Relaxed structures from a DFT study of interstitial H in amorphous In-Ga-Zn oxide (In:Ga:Zn = 3:2:1)

They can include metastable forms and reference structures, such as a clean host or a free molecule. Learned potentials proposed many of the starting structures, and made any amorphous part.

A periodic cell (Ga24HIn36O102Zn12, charge +1), relaxed in HSE06:
175
Lattice="12.9878 0 0 0 12.9878 0 0 0 12.9878" pbc="T T T"
In 0.322 4.414 0.138
O 10.25 11.442 0.11
O 0.547 11.896 0.16
O 9.05 9.16 0.432
Ga 10.297 0.299 0.495
H 6.67 8.898 0.746
O 0.703 2.465 0.804
O 12.348 9.477 0.789
O 2.882 5.695 0.937
In 2.516 11.9 0.856
Ga 0.419 8.025 1.004
Ga 4.23 4.391 1.074
O 5.498 0.378 1.176
In 7.431 1.454 1.2
O 6.676 8.013 1.164
O 10.682 6.801 1.323
O 7.476 3.589 1.449
O 5.571 5.596 1.418
O 11.635 4.015 1.539
O 0.197 6.184 1.516
In 8.713 7.438 1.6
Ga 12.436 11.221 1.6
In 5.762 11.252 1.607
O 9.546 1.511 1.781
Zn 9.342 10.476 1.818
O 3.777 10.722 1.938
O 11.649 12.982 1.96
O 7.761 11.498 2.141
In 11.862 2.108 2.254
In 2.076 2.421 2.317
O 4.135 3.05 2.417
Ga 11.568 5.618 2.396
O 1.565 8.305 2.4
O 2.802 0.454 2.639
In 2.006 6.324 2.814
O 10.945 10.63 2.844
O 0.877 11.009 2.847
In 5.557 7.238 2.925
In 4.819 0.898 3.147
Ga 7.281 4.468 3.053
O 7.562 6.302 3.132
O 1.879 4.295 3.257
O 6.94 1.307 3.547
O 8.947 8.408 3.452
O 0.522 1.731 3.578
O 5.349 9.248 3.62
Zn 9.1 1.758 3.658
O 5.406 11.881 3.739
Ga 3.856 10.443 3.781
Zn 10.855 12.333 3.784
O 3.891 6.408 3.869
Ga 0.882 9.345 3.855
O 12.359 8.178 4.03
O 8.539 3.592 4.135
Zn 4.021 4.354 4.061
In 7.454 12.091 4.107
In 1.362 12.721 4.052
O 10.971 2.479 4.236
O 11.097 5.497 4.169
O 5.955 4.275 4.356
In 10.63 9.164 4.363
O 9.224 0.026 4.575
O 2.669 9.158 4.614
Ga 8.234 7.246 4.787
Ga 10.153 4.048 4.899
O 12.418 12.655 4.909
O 1.262 6.363 5.032
O 3.049 11.714 4.992
Zn 1.281 4.392 5.093
O 4.723 1.312 5.224
Zn 12.325 6.757 5.342
Ga 6.108 9.413 5.343
O 6.436 7.592 5.354
O 7.595 10.465 5.413
In 6.617 2.549 5.46
In 12.445 1.724 5.579
O 0.385 10.167 5.557
O 3.053 3.663 5.678
In 2.977 7.344 5.723
O 10.548 10.741 5.705
O 1.573 0.942 5.939
O 8.186 5.725 5.924
Ga 3.158 1.862 5.972
O 9.446 8.074 6.033
O 0.021 3.644 6.265
Ga 12.148 11.396 6.283
Zn 4.567 12.216 6.388
Zn 9.232 0.278 6.532
In 6.142 5.709 6.483
O 4.931 10.19 6.508
In 2.158 10.473 6.524
O 8.241 1.958 6.634
O 10.287 3.844 6.753
O 11.103 0.664 6.9
O 4.089 6.033 6.851
O 11.494 6.329 7.041
In 9.026 9.918 6.966
O 5.784 3.658 7.07
Ga 11.893 4.575 7.377
O 2.63 8.652 7.353
In 9.405 6.282 7.507
O 5.882 0.012 7.586
In 3.722 4.14 7.689
O 3.342 1.842 7.819
O 0.202 11.72 7.776
O 3.078 11.878 7.862
O 8.799 11.888 7.854
In 1.627 0.404 8.041
Ga 8.952 2.961 8.021
Zn 4.402 9.604 8.256
O 0.072 1.748 8.409
O 7.409 9.569 8.405
O 10.652 9.984 8.416
O 6.172 6.186 8.631
Ga 11.389 0.935 8.661
O 8.593 4.645 8.652
In 5.272 1.62 8.788
In 6.802 11.595 8.766
O 2.114 4.152 9.077
Zn 1.829 8.416 9.117
O 12.219 4.438 9.17
O 9.387 7.511 9.169
O 10.156 2.144 9.335
O 7.272 2.307 9.288
Ga 0.594 3.208 9.372
O 0.208 7.441 9.377
Ga 9.769 11.351 9.429
O 4.748 3.61 9.541
In 11.373 8.382 9.512
In 6.753 4.385 9.607
O 3.883 8.401 9.702
Ga 12.984 11.366 9.658
O 11.281 12.423 9.722
Ga 5.101 7.067 9.774
Ga 8.05 8.586 9.838
O 1.644 10.273 9.764
O 5.069 10.798 9.765
In 3.189 11.887 10.191
O 1.184 12.843 10.188
O 8.091 12.318 10.32
O 4.463 0.591 10.421
Zn 0.012 5.881 10.431
O 9.126 9.956 10.709
O 6.511 7.997 10.806
O 12.264 10.045 10.803
In 3.216 4.241 10.866
In 8.043 1.389 10.991
O 0.249 2.748 11.111
O 4.126 6.094 11.073
In 11.025 2.996 11.196
O 11.029 7.628 11.504
In 4.796 9.579 11.527
O 6.621 4.937 11.61
O 1.514 5.366 11.653
Zn 1.231 9.847 11.676
O 9.04 3.131 11.763
O 11.623 4.959 11.847
O 3.112 10.79 12.027
In 0.608 0.887 12.162
In 8.202 11.194 12.222
O 6.549 2.089 12.302
In 10.841 9.54 12.324
O 11.432 1.273 12.382
In 4.6 1.376 12.364
Ga 2.848 6.855 12.417
O 1.424 8.052 12.433
Ga 10.448 6.231 12.51
O 3.827 3.344 12.606
In 5.993 6.667 12.573
O 2.685 0.642 12.72
Ga 7.892 4.202 12.727
O 6.317 10.47 12.747
O 8.481 0.255 12.758
O 4.337 7.98 12.774
O 8.667 5.929 12.944

A periodic cell (Ga24HIn36O102Zn12, charge +1), relaxed in r2SCAN:
175
Lattice="12.9878 0 0 0 12.9878 0 0 0 12.9878" pbc="T T T"
O 10.243 11.464 0.108
O 0.634 11.833 0.089
In 0.292 4.441 0.188
O 9.01 9.188 0.417
Ga 10.325 0.32 0.465
O 0.664 2.439 0.796
O 12.348 9.489 0.752
In 2.648 11.998 0.796
O 2.926 5.79 0.947
Ga 0.439 8.053 0.969
O 5.487 0.613 1.086
Ga 4.243 4.455 1.068
In 7.429 1.466 1.172
O 10.594 6.798 1.337
O 7.53 3.574 1.46
O 5.648 5.562 1.461
O 0.167 6.263 1.534
O 6.588 8.148 1.451
O 11.641 4.053 1.59
In 8.643 7.511 1.644
Ga 12.497 11.223 1.559
In 5.994 10.218 1.749
O 9.591 1.492 1.796
H 3.084 9.603 1.812
Zn 9.425 10.478 1.814
O 11.724 12.983 1.902
O 3.628 10.413 1.971
O 7.748 11.322 2.127
In 11.878 2.124 2.27
In 2.091 2.439 2.276
O 1.652 8.387 2.338
O 4.095 3.126 2.44
Ga 11.535 5.674 2.425
O 2.789 0.374 2.53
In 1.997 6.36 2.819
O 11.018 10.625 2.832
O 0.908 11.004 2.826
In 4.832 0.802 3.041
In 5.62 7.104 3.048
Ga 7.312 4.44 3.053
O 1.706 4.327 3.166
O 7.678 6.244 3.19
O 8.965 8.445 3.51
O 5.329 11.747 3.53
O 6.935 1.225 3.567
O 0.576 1.743 3.581
Zn 9.117 1.724 3.664
O 5.327 9.207 3.668
Zn 10.85 12.348 3.709
O 3.868 6.381 3.917
Ga 0.879 9.362 3.853
Ga 3.878 10.468 3.946
O 12.391 8.136 3.976
In 7.398 12.066 4.033
In 1.343 12.722 4.025
Zn 4.041 4.349 4.071
O 8.519 3.52 4.161
O 11.042 5.525 4.203
O 10.983 2.486 4.256
O 5.974 4.296 4.374
In 10.687 9.18 4.381
O 9.215 12.967 4.531
O 2.637 9.167 4.655
Ga 8.305 7.205 4.806
Ga 10.118 4.046 4.926
O 12.386 12.693 4.85
Zn 1.226 4.387 5.022
O 1.248 6.371 5.036
O 4.669 1.276 5.125
O 3.007 11.743 5.053
O 6.465 7.547 5.339
In 6.597 2.483 5.426
Zn 12.314 6.75 5.352
Ga 6.139 9.37 5.401
O 7.566 10.49 5.417
O 0.291 10.206 5.513
In 12.45 1.739 5.604
O 3.013 3.671 5.62
O 10.506 10.766 5.696
In 2.946 7.358 5.78
O 1.542 0.938 5.944
Ga 3.134 1.864 5.913
O 8.224 5.676 5.941
O 9.462 8.06 6.079
O 0.042 3.667 6.293
Ga 12.072 11.504 6.285
Zn 4.504 12.231 6.44
Zn 9.222 0.246 6.485
In 6.162 5.652 6.497
O 4.886 10.178 6.459
O 8.248 1.926 6.607
In 2.004 10.506 6.613
O 10.297 3.778 6.773
O 11.132 0.509 6.9
O 4.103 6.035 6.862
In 9.017 9.93 6.971
O 5.737 3.575 7.055
O 11.497 6.332 7.06
Ga 11.873 4.572 7.397
O 2.566 8.681 7.406
O 5.887 0.055 7.509
In 9.4 6.303 7.548
In 3.664 4.148 7.671
O 0.247 11.682 7.747
O 3.324 1.871 7.773
O 3.074 11.899 7.89
O 8.795 11.91 7.854
Ga 8.893 2.956 8.015
In 1.622 0.45 8.054
Zn 4.368 9.646 8.235
O 0.011 1.775 8.374
O 7.381 9.587 8.388
O 10.645 10.006 8.419
O 6.186 6.22 8.64
Ga 11.349 0.922 8.662
In 5.296 1.698 8.709
O 8.579 4.656 8.652
In 6.801 11.655 8.753
O 2.058 4.193 9.051
O 7.284 2.359 9.246
O 12.126 4.428 9.217
O 9.377 7.535 9.205
Zn 1.846 8.435 9.231
O 10.085 2.095 9.333
Ga 0.556 3.234 9.356
O 0.222 7.432 9.402
O 4.716 3.662 9.537
In 11.382 8.39 9.512
Ga 9.757 11.37 9.45
In 6.743 4.43 9.664
O 3.911 8.459 9.701
O 5.064 10.86 9.713
Ga 0.004 11.364 9.653
O 11.299 12.417 9.729
Ga 5.102 7.08 9.811
Ga 8.037 8.628 9.839
O 1.654 10.311 9.823
In 3.216 11.969 10.223
O 1.175 12.885 10.161
O 8.109 12.361 10.315
O 4.544 0.655 10.377
Zn 12.938 5.919 10.51
O 9.096 9.992 10.723
O 6.516 8.047 10.828
O 12.243 10.053 10.796
In 8.139 1.451 10.936
In 3.156 4.286 10.865
O 4 6.166 11.016
O 0.26 2.782 11.101
In 11.032 3.07 11.149
O 11.012 7.618 11.516
In 4.841 9.626 11.481
O 6.484 5.052 11.634
O 9.045 3.273 11.689
O 1.461 5.385 11.698
Zn 1.193 9.993 11.773
O 11.583 5.006 11.891
In 0.602 0.908 12.128
O 3.159 10.834 12.052
O 6.652 2.299 12.221
O 11.417 1.292 12.313
In 4.673 1.488 12.31
In 10.799 9.549 12.301
In 8.141 11.244 12.268
Ga 2.895 6.929 12.411
O 1.471 8.132 12.415
Ga 10.337 6.248 12.525
O 2.711 0.703 12.59
O 3.804 3.401 12.616
O 8.499 0.32 12.735
Ga 7.735 4.161 12.679
In 6.168 6.848 12.721
O 6.204 10.667 12.704
O 4.394 8.045 12.794
O 8.514 6.006 12.938

A periodic cell (Ga24HIn36O102Zn12, charge +1), relaxed in HSE06:
175
Lattice="12.9878 0 0 0 12.9878 0 0 0 12.9878" pbc="T T T"
O 10.191 11.465 0.098
O 0.645 11.849 0.124
In 0.269 4.422 0.158
O 9.045 9.147 0.438
Ga 10.294 0.315 0.474
O 0.684 2.439 0.791
O 12.357 9.495 0.751
In 2.658 12.018 0.791
O 2.921 5.82 0.936
Ga 0.439 8.047 0.974
O 5.488 0.672 1.111
In 7.423 1.492 1.149
Ga 4.23 4.481 1.053
O 10.572 6.736 1.342
O 5.63 5.596 1.413
O 7.516 3.591 1.457
O 0.154 6.253 1.505
O 6.607 8.144 1.454
O 11.643 4.007 1.562
Ga 12.505 11.219 1.584
In 8.652 7.491 1.661
O 9.528 1.455 1.794
H 3.097 9.621 1.796
In 6.024 10.197 1.75
Zn 9.42 10.474 1.798
O 11.696 12.975 1.91
O 3.629 10.428 1.961
O 7.745 11.301 2.153
In 11.914 2.097 2.258
In 2.093 2.444 2.282
O 4.058 3.18 2.431
Ga 11.55 5.624 2.397
O 1.63 8.357 2.359
O 2.81 0.377 2.536
In 1.987 6.332 2.809
O 11.006 10.62 2.835
O 0.897 10.994 2.856
In 5.614 7.093 3.021
In 4.846 0.773 3.065
O 1.615 4.322 3.135
Ga 7.351 4.424 3.076
O 7.65 6.24 3.2
O 8.966 8.412 3.521
O 5.342 11.735 3.538
O 6.929 1.211 3.627
O 0.594 1.703 3.566
O 5.33 9.201 3.647
Zn 9.108 1.709 3.665
Zn 10.863 12.334 3.736
O 3.871 6.363 3.889
Ga 0.885 9.348 3.87
Ga 3.884 10.464 3.928
O 12.38 8.161 4.01
In 7.409 12.062 4.038
In 1.362 12.711 4.028
O 8.582 3.532 4.145
Zn 4.082 4.347 4.086
O 11.013 2.438 4.228
O 11.105 5.477 4.18
O 6.005 4.241 4.367
In 10.665 9.175 4.374
O 9.22 12.953 4.541
O 2.658 9.154 4.647
Ga 8.268 7.214 4.827
Ga 10.188 4.006 4.899
O 12.412 12.665 4.87
Zn 1.231 4.382 5.013
O 1.262 6.368 5.03
O 3.013 11.731 5.041
O 4.657 1.264 5.136
Zn 12.322 6.738 5.338
O 6.437 7.56 5.346
Ga 6.133 9.38 5.385
O 7.565 10.49 5.416
In 6.578 2.465 5.457
O 0.339 10.185 5.545
In 12.464 1.713 5.595
O 3.012 3.662 5.608
O 10.538 10.738 5.71
In 2.948 7.348 5.766
O 1.548 0.931 5.945
Ga 3.13 1.863 5.921
O 8.181 5.708 5.974
O 9.438 8.07 6.085
O 0.02 3.649 6.258
Ga 12.112 11.458 6.284
Zn 9.235 0.267 6.489
In 6.15 5.667 6.527
O 4.894 10.19 6.457
Zn 4.514 12.236 6.451
O 8.234 1.937 6.621
In 2.056 10.496 6.6
O 10.295 3.782 6.753
O 4.09 6.012 6.83
O 11.133 0.563 6.894
O 5.718 3.591 7.048
O 11.481 6.313 7.034
In 9.022 9.936 6.971
Ga 11.875 4.561 7.377
O 2.59 8.673 7.395
O 5.875 0.067 7.548
In 9.403 6.31 7.543
In 3.663 4.14 7.669
O 3.324 1.864 7.775
O 0.239 11.689 7.761
O 8.802 11.909 7.846
O 3.064 11.898 7.888
Ga 8.902 2.973 8.008
In 1.616 0.44 8.05
Zn 4.398 9.651 8.241
O 0.032 1.77 8.387
O 7.391 9.609 8.394
O 10.633 10.002 8.433
O 8.564 4.665 8.638
Ga 11.357 0.944 8.655
In 5.273 1.699 8.743
O 6.146 6.218 8.652
In 6.813 11.665 8.748
O 2.07 4.161 9.057
O 12.162 4.445 9.182
O 9.38 7.543 9.195
Zn 1.84 8.454 9.208
O 10.1 2.125 9.329
O 7.263 2.37 9.252
Ga 0.552 3.229 9.369
O 0.204 7.461 9.41
Ga 9.762 11.379 9.44
O 4.709 3.671 9.534
In 11.372 8.406 9.534
In 6.732 4.434 9.65
O 3.93 8.48 9.707
O 5.074 10.884 9.719
Ga 0 11.377 9.659
O 11.292 12.434 9.714
Ga 5.105 7.095 9.841
Ga 8.05 8.642 9.835
O 1.647 10.318 9.837
In 3.213 11.972 10.22
O 1.182 12.883 10.17
O 8.1 12.382 10.298
O 4.516 0.667 10.402
Zn 12.943 5.907 10.475
O 9.09 10.012 10.726
O 6.534 8.056 10.824
O 12.231 10.075 10.808
In 8.1 1.465 10.934
In 3.155 4.313 10.861
O 3.973 6.191 11.02
O 0.204 2.755 11.096
In 11.005 3.042 11.185
O 10.992 7.633 11.523
In 4.857 9.657 11.477
O 6.496 5.073 11.608
O 9.023 3.26 11.699
O 1.429 5.344 11.68
Zn 1.194 9.997 11.776
O 11.547 4.992 11.876
In 0.602 0.91 12.139
O 3.176 10.86 12.051
O 6.628 2.308 12.219
In 8.134 11.275 12.231
In 4.654 1.512 12.325
In 10.797 9.556 12.315
O 11.413 1.285 12.353
Ga 2.934 6.974 12.432
O 1.494 8.144 12.438
Ga 10.325 6.25 12.517
O 2.705 0.723 12.611
O 3.808 3.427 12.598
O 8.477 0.334 12.71
Ga 7.72 4.175 12.675
In 6.208 6.867 12.712
O 6.23 10.663 12.713
O 4.439 8.071 12.773
O 8.498 6.018 12.93

A periodic cell (Ga24HIn36O102Zn12, charge +1), relaxed in r2SCAN:
175
Lattice="12.9878 0 0 0 12.9878 0 0 0 12.9878" pbc="T T T"
H 3.18 9.581 0.038
O 10.227 11.463 0.122
O 0.605 11.882 0.094
In 0.322 4.393 0.166
O 8.984 9.195 0.423
Ga 10.304 0.325 0.472
O 12.402 9.513 0.653
O 0.768 2.385 0.754
O 2.906 5.755 0.929
Ga 0.401 8.006 0.969
In 2.587 11.921 0.963
Ga 4.227 4.43 1.06
O 5.476 0.614 1.158
In 7.413 1.47 1.224
O 10.602 6.778 1.331
O 5.627 5.555 1.445
O 6.57 8.115 1.399
O 7.542 3.585 1.466
O 11.651 4.008 1.541
O 0.154 6.216 1.494
Ga 12.455 11.227 1.54
In 8.64 7.493 1.619
In 5.937 10.157 1.623
O 9.585 1.495 1.808
Zn 9.337 10.485 1.839
O 11.699 12.975 1.917
O 3.976 10.843 2.07
O 7.624 11.294 2.167
In 11.846 2.106 2.27
O 1.582 8.349 2.343
In 2.065 2.507 2.361
Ga 11.55 5.627 2.401
O 2.766 0.469 2.534
O 4.046 3.219 2.483
In 1.993 6.357 2.816
O 10.989 10.608 2.794
O 0.934 11.021 2.751
Ga 7.316 4.461 3.049
In 5.607 7.126 3.043
In 4.827 0.679 3.116
O 1.522 4.367 3.158
O 7.677 6.261 3.166
O 8.956 8.456 3.479
O 6.955 1.228 3.551
O 0.52 1.748 3.579
O 5.366 9.256 3.642
Zn 9.102 1.715 3.681
Zn 10.846 12.323 3.718
Ga 0.892 9.358 3.825
O 3.857 6.393 3.914
Ga 3.882 10.494 3.901
O 12.373 8.143 3.963
In 1.307 12.741 4.006
Zn 4.076 4.378 4.111
In 7.424 12.026 4.105
O 8.508 3.527 4.161
O 11.055 5.507 4.182
O 10.956 2.483 4.262
O 5.345 11.898 4.253
O 5.997 4.356 4.394
In 10.673 9.175 4.375
O 9.223 12.955 4.546
O 2.657 9.173 4.634
Ga 8.293 7.224 4.788
Ga 10.109 4.053 4.924
O 12.374 12.688 4.859
Zn 1.191 4.442 5.042
O 2.915 11.754 4.998
O 4.647 1.462 5.076
O 1.246 6.413 5.062
Zn 12.304 6.769 5.343
O 6.445 7.54 5.303
In 6.61 2.506 5.396
Ga 6.117 9.373 5.394
O 7.607 10.406 5.443
O 0.292 10.213 5.467
In 12.43 1.749 5.607
O 2.977 3.744 5.622
O 10.506 10.758 5.694
In 2.939 7.396 5.804
O 1.53 0.983 5.917
Ga 3.109 1.926 5.904
O 8.229 5.684 5.919
O 9.463 8.055 6.063
Zn 4.634 12.203 6.227
O 0.03 3.673 6.299
Ga 12.077 11.48 6.283
Zn 9.223 0.258 6.502
In 6.163 5.657 6.467
O 4.866 10.127 6.482
O 8.251 1.94 6.603
In 2.025 10.535 6.551
O 10.296 3.801 6.772
O 11.132 0.506 6.904
O 4.11 6.079 6.886
O 5.736 3.577 7.041
In 9.013 9.916 6.984
O 11.503 6.349 7.065
Ga 11.876 4.586 7.401
O 2.498 8.725 7.429
O 5.886 0.05 7.469
In 9.399 6.302 7.527
In 3.659 4.18 7.668
O 3.319 1.902 7.757
O 0.256 11.644 7.753
O 3.096 11.895 7.868
O 8.786 11.912 7.853
In 1.644 0.436 7.997
Ga 8.907 2.961 8.018
Zn 4.278 9.754 8.25
O 0.028 1.771 8.341
O 7.356 9.624 8.434
O 10.642 10.005 8.41
In 5.324 1.733 8.624
O 6.222 6.22 8.613
Ga 11.368 0.93 8.659
O 8.606 4.665 8.659
In 6.772 11.682 8.752
O 2.071 4.18 9.063
O 7.307 2.367 9.239
O 12.16 4.437 9.212
O 9.367 7.549 9.177
O 10.115 2.114 9.327
Ga 0.569 3.215 9.345
Zn 1.842 8.524 9.273
O 0.241 7.475 9.433
Ga 9.76 11.379 9.432
O 4.744 3.686 9.508
In 11.372 8.381 9.497
In 6.769 4.438 9.657
Ga 5.084 7.048 9.744
O 3.931 8.463 9.672
Ga 0.02 11.392 9.663
O 11.299 12.425 9.728
Ga 8.036 8.63 9.841
O 4.978 10.937 9.777
O 1.728 10.398 10.002
O 1.142 12.942 10.123
O 4.627 0.719 10.326
In 3.196 12.116 10.282
O 8.099 12.375 10.307
Zn 12.984 5.912 10.485
O 9.107 9.998 10.719
O 6.511 8.014 10.807
O 12.224 10.062 10.766
In 3.201 4.231 10.861
In 8.108 1.453 10.954
O 4.009 6.141 10.982
O 0.261 2.749 11.09
In 11.034 3.06 11.153
In 4.913 9.553 11.375
O 10.984 7.626 11.506
O 6.482 5.018 11.636
O 9.042 3.261 11.688
O 1.495 5.336 11.671
Zn 1.009 9.931 11.845
O 11.61 5 11.873
In 0.607 0.875 12.121
In 8.144 11.263 12.234
O 2.857 0.264 12.322
O 11.415 1.295 12.338
In 4.7 1.411 12.325
O 6.643 2.276 12.259
In 10.758 9.547 12.294
Ga 2.851 6.863 12.373
O 1.41 8.038 12.398
Ga 10.359 6.231 12.515
O 3.057 10.367 12.458
O 3.77 3.307 12.633
O 6.21 10.653 12.594
Ga 7.753 4.161 12.69
In 6.122 6.807 12.702
O 4.353 8.025 12.746
O 8.476 0.318 12.76
O 8.534 5.989 12.917

A periodic cell (Ga24HIn36O102Zn12, charge +1), relaxed in HSE06:
175
Lattice="12.9878 0 0 0 12.9878 0 0 0 12.9878" pbc="T T T"
H 3.194 9.598 0.015
In 0.311 4.38 0.129
O 10.161 11.463 0.107
O 0.63 11.904 0.144
O 9.021 9.147 0.448
Ga 10.277 0.317 0.478
O 0.805 2.392 0.732
O 12.408 9.52 0.659
O 2.897 5.771 0.918
Ga 4.213 4.446 1.045
Ga 0.402 8.004 0.977
In 2.62 11.943 0.951
O 5.472 0.659 1.168
In 7.403 1.497 1.215
O 10.582 6.717 1.34
O 5.606 5.578 1.405
O 6.576 8.111 1.402
O 7.532 3.602 1.466
O 11.677 3.963 1.519
O 0.146 6.206 1.468
In 8.644 7.469 1.635
In 5.949 10.143 1.619
Ga 12.474 11.222 1.573
O 9.555 1.478 1.806
Zn 9.328 10.478 1.82
O 11.671 12.957 1.922
O 3.993 10.854 2.058
O 7.615 11.271 2.184
In 11.853 2.074 2.258
In 2.058 2.505 2.362
Ga 11.567 5.579 2.377
O 1.555 8.315 2.374
O 2.781 0.469 2.543
O 4.012 3.249 2.464
In 1.987 6.329 2.807
O 10.971 10.602 2.799
O 0.922 11.004 2.796
In 5.599 7.118 3.023
In 4.839 0.663 3.124
Ga 7.345 4.448 3.071
O 1.49 4.356 3.153
O 7.646 6.258 3.174
O 8.953 8.42 3.491
O 6.957 1.226 3.569
O 0.522 1.708 3.554
O 5.365 9.254 3.63
Zn 9.091 1.701 3.681
Zn 10.857 12.303 3.751
O 3.858 6.382 3.887
Ga 0.894 9.342 3.851
Ga 3.887 10.489 3.883
O 12.359 8.17 4.005
In 1.325 12.731 4.009
Zn 4.094 4.372 4.111
In 7.432 12.019 4.1
O 10.974 2.439 4.241
O 8.553 3.536 4.157
O 11.106 5.46 4.16
O 5.36 11.894 4.25
O 6.013 4.313 4.385
In 10.645 9.169 4.368
O 2.676 9.163 4.629
O 9.22 12.939 4.554
Ga 8.256 7.232 4.808
Ga 10.167 4.016 4.904
O 12.399 12.659 4.883
Zn 1.204 4.437 5.048
O 2.929 11.743 4.987
O 4.651 1.45 5.075
O 1.254 6.407 5.061
Zn 12.307 6.756 5.333
O 6.415 7.55 5.305
In 6.599 2.499 5.412
Ga 6.113 9.383 5.381
O 7.607 10.407 5.441
O 0.345 10.186 5.513
In 12.441 1.725 5.594
O 2.983 3.728 5.619
O 10.537 10.732 5.706
In 2.938 7.386 5.79
O 1.542 0.979 5.911
Ga 3.12 1.919 5.908
O 8.184 5.717 5.951
O 9.436 8.066 6.073
Zn 4.663 12.203 6.221
O 0.001 3.656 6.265
Ga 12.12 11.426 6.283
Zn 9.231 0.276 6.506
In 6.146 5.667 6.486
O 4.877 10.14 6.484
In 2.083 10.527 6.546
O 8.232 1.948 6.617
O 10.287 3.805 6.757
O 11.124 0.578 6.897
O 4.094 6.055 6.854
O 5.721 3.588 7.033
O 11.481 6.33 7.041
In 9.015 9.926 6.984
Ga 11.871 4.576 7.383
O 2.527 8.717 7.418
O 5.877 0.053 7.501
In 9.396 6.311 7.526
In 3.661 4.169 7.665
O 3.327 1.89 7.754
O 0.244 11.661 7.769
O 3.08 11.898 7.873
O 8.793 11.913 7.853
In 1.637 0.431 7.989
Ga 8.913 2.976 8.014
Zn 4.308 9.758 8.259
O 0.051 1.766 8.358
O 7.366 9.648 8.442
O 10.629 10 8.424
In 5.313 1.735 8.645
O 8.589 4.675 8.645
O 6.183 6.217 8.617
Ga 11.374 0.955 8.652
In 6.783 11.693 8.755
O 2.087 4.143 9.069
O 7.293 2.381 9.246
O 12.2 4.46 9.179
O 9.368 7.558 9.176
Zn 1.834 8.545 9.248
O 10.134 2.148 9.326
Ga 0.565 3.212 9.36
O 0.221 7.508 9.441
Ga 9.767 11.386 9.425
O 4.742 3.693 9.501
In 11.36 8.399 9.524
In 6.761 4.446 9.644
O 3.948 8.479 9.677
Ga 0.016 11.409 9.67
O 11.292 12.444 9.713
Ga 5.087 7.061 9.769
Ga 8.046 8.646 9.841
O 4.981 10.957 9.787
O 1.718 10.407 10.008
O 1.149 12.943 10.138
O 4.612 0.73 10.34
In 3.194 12.126 10.277
O 8.084 12.404 10.298
Zn 0.003 5.908 10.452
O 9.098 10.022 10.723
O 6.52 8.025 10.803
O 12.211 10.09 10.783
In 3.207 4.252 10.852
In 8.068 1.474 10.96
O 3.99 6.157 10.982
O 0.213 2.735 11.091
In 11.009 3.034 11.191
In 4.928 9.57 11.37
O 10.971 7.642 11.517
O 6.497 5.043 11.613
O 9.024 3.251 11.702
O 1.48 5.325 11.655
Zn 1.009 9.931 11.844
O 11.58 4.988 11.861
In 0.609 0.875 12.134
In 8.131 11.302 12.202
O 2.864 0.277 12.325
In 4.686 1.434 12.33
O 6.621 2.292 12.264
In 10.754 9.556 12.312
O 11.414 1.285 12.373
Ga 2.867 6.886 12.382
O 1.428 8.053 12.42
O 3.078 10.388 12.447
Ga 10.351 6.234 12.511
O 3.778 3.33 12.609
O 6.237 10.637 12.598
O 8.452 0.341 12.749
Ga 7.742 4.18 12.688
In 6.139 6.821 12.699
O 4.377 8.041 12.725
O 8.524 5.997 12.912
